Relaxed crystal structures

NbS3 (P-1), relaxed in HSE06+D3:
{"group": "P-1", "cell": {"a": 4.888, "b": 6.652, "c": 8.916, "alpha": 90.02, "beta": 96.95, "gamma": 90.04}, "sites": [["Nb", "2i", 0.2139, 0.0969, 0.3408], ["Nb", "2i", 0.2175, 0.6496, 0.3509], ["S", "2i", 0.0265, 0.6221, 0.8168], ["S", "2i", 0.0408, 0.1338, 0.8414], ["S", "2i", 0.2596, 0.3655, 0.5446], ["S", "2i", 0.2652, 0.8862, 0.5649], ["S", "2i", 0.3653, 0.8672, 0.1473], ["S", "2i", 0.3818, 0.3769, 0.1801]]}

NbReS4 (Pmma), relaxed in HSE06+D3:
{"group": "Pmma", "cell": {"a": 11.963, "b": 3.139, "c": 5.444}, "sites": [["Nb", "2e", 0.25, 0, 0.3383], ["Re", "2f", 0.25, 0.5, 0.8403], ["S", "4i", 0.1211, 0, 0.6785], ["S", "4j", 0.1175, 0.5, 0.1633]]}

NbTcS4 (Pmma), relaxed in HSE06+D3:
{"group": "Pmma", "cell": {"a": 11.957, "b": 3.143, "c": 5.438}, "sites": [["Nb", "2e", 0.25, 0, 0.3398], ["Tc", "2f", 0.25, 0.5, 0.8418], ["S", "4i", 0.1221, 0, 0.6798], ["S", "4j", 0.1179, 0.5, 0.1638]]}

NbTcS4 (Pm), relaxed in HSE06+D3:
{"group": "Pm", "cell": {"a": 5.442, "b": 3.146, "c": 6.194, "beta": 107.46}, "sites": [["Nb", "1a", 0, 0, 0], ["Tc", "1b", 0.5019, 0.5, 0.0002], ["S", "1a", 0.4282, 0, 0.258], ["S", "1a", 0.2521, 0, 0.7414], ["S", "1b", 0.9153, 0.5, 0.2682], ["S", "1b", 0.7327, 0.5, 0.7334]]}

Nb2S3 (R-3m), relaxed in HSE06+D3:
{"group": "R-3m", "cell": {"a": 3.214, "c": 27.921}, "sites": [["Nb", "6c", 0, 0, 0.2721], ["S", "3a", 0, 0, 0], ["S", "6c", 0, 0, 0.117]]}

NbMoTcS6 (P1), relaxed in HSE06+D3:
{"group": "P1", "cell": {"a": 5.436, "b": 5.436, "c": 6.175, "alpha": 81.6, "beta": 106.97, "gamma": 120.01}, "sites": [["Nb", "1a", 0, 0, 0], ["Mo", "1a", 0.333, 0.6664, -0.0003], ["Tc", "1a", 0.6664, 0.3332, 0], ["S", "1a", 0.4303, 0.0021, 0.2619], ["S", "1a", 0.0835, 0.3404, 0.262], ["S", "1a", 0.7459, 0.657, 0.2617], ["S", "1a", 0.2557, 0.0024, 0.7378], ["S", "1a", 0.9105, 0.34, 0.7386], ["S", "1a", 0.5729, 0.6573, 0.7381]]}

NbReSe4 (Pmma), relaxed in HSE06+D3:
{"group": "Pmma", "cell": {"a": 12.566, "b": 3.258, "c": 5.641}, "sites": [["Nb", "2e", 0.25, 0, 0.3382], ["Re", "2f", 0.25, 0.5, 0.8415], ["Se", "4i", 0.119, 0, 0.6782], ["Se", "4j", 0.1151, 0.5, 0.165]]}

LiNbMoS4 (P2/m), relaxed in HSE06+D3:
{"group": "P2/m", "cell": {"a": 5.558, "b": 3.207, "c": 12.369, "beta": 98.51}, "sites": [["Li", "1a", 0, 0, 0], ["Li", "1e", 0.5, 0.5, 0], ["Nb", "2m", 0.084, 0, 0.2584], ["Mo", "2n", 0.584, 0.5, 0.2564], ["S", "2m", 0.7065, 0, 0.1313], ["S", "2m", 0.787, 0, 0.3826], ["S", "2n", 0.2123, 0.5, 0.1288], ["S", "2n", 0.2994, 0.5, 0.3854]]}

Nb2RuS6 (Cm), relaxed in r2SCAN:
{"group": "Cm", "cell": {"a": 5.646, "b": 9.779, "c": 6.684, "beta": 106.33}, "sites": [["Ru", "2a", 0, 0, 0], ["Nb", "4b", 0, 0.3334, -0.0001], ["S", "2a", 0.4044, 0, 0.241], ["S", "2a", 0.2446, 0, 0.7595], ["S", "4b", 0.9179, 0.1624, 0.2407], ["S", "4b", 0.7576, 0.1623, 0.759]]}

NbWReS6 (P21/m), relaxed in r2SCAN:
{"group": "P2_1/m", "cell": {"a": 5.551, "b": 13.018, "c": 5.551, "beta": 120}, "sites": [["Nb", "2e", 0.8346, 0.25, 0.0007], ["W", "2e", 0.1679, 0.25, 0.6673], ["Re", "2e", 0.5012, 0.25, 0.334], ["S", "4f", 0.1779, 0.1303, 0.0029], ["S", "4f", 0.8323, 0.1304, 0.3417], ["S", "4f", 0.4936, 0.1305, 0.6574]]}

NbWReS6 (P1), relaxed in HSE06+D3:
{"group": "P1", "cell": {"a": 5.441, "b": 5.441, "c": 6.201, "alpha": 81.63, "beta": 106.92, "gamma": 120.01}, "sites": [["Nb", "1a", 0, 0, 0], ["W", "1a", 0.333, 0.6665, -0.0003], ["Re", "1a", 0.6664, 0.3332, -0.0001], ["S", "1a", 0.4296, 0.002, 0.2623], ["S", "1a", 0.0839, 0.3398, 0.2624], ["S", "1a", 0.7467, 0.6577, 0.2621], ["S", "1a", 0.2547, 0.0022, 0.7373], ["S", "1a", 0.9104, 0.3394, 0.7381], ["S", "1a", 0.5732, 0.6579, 0.7377]]}
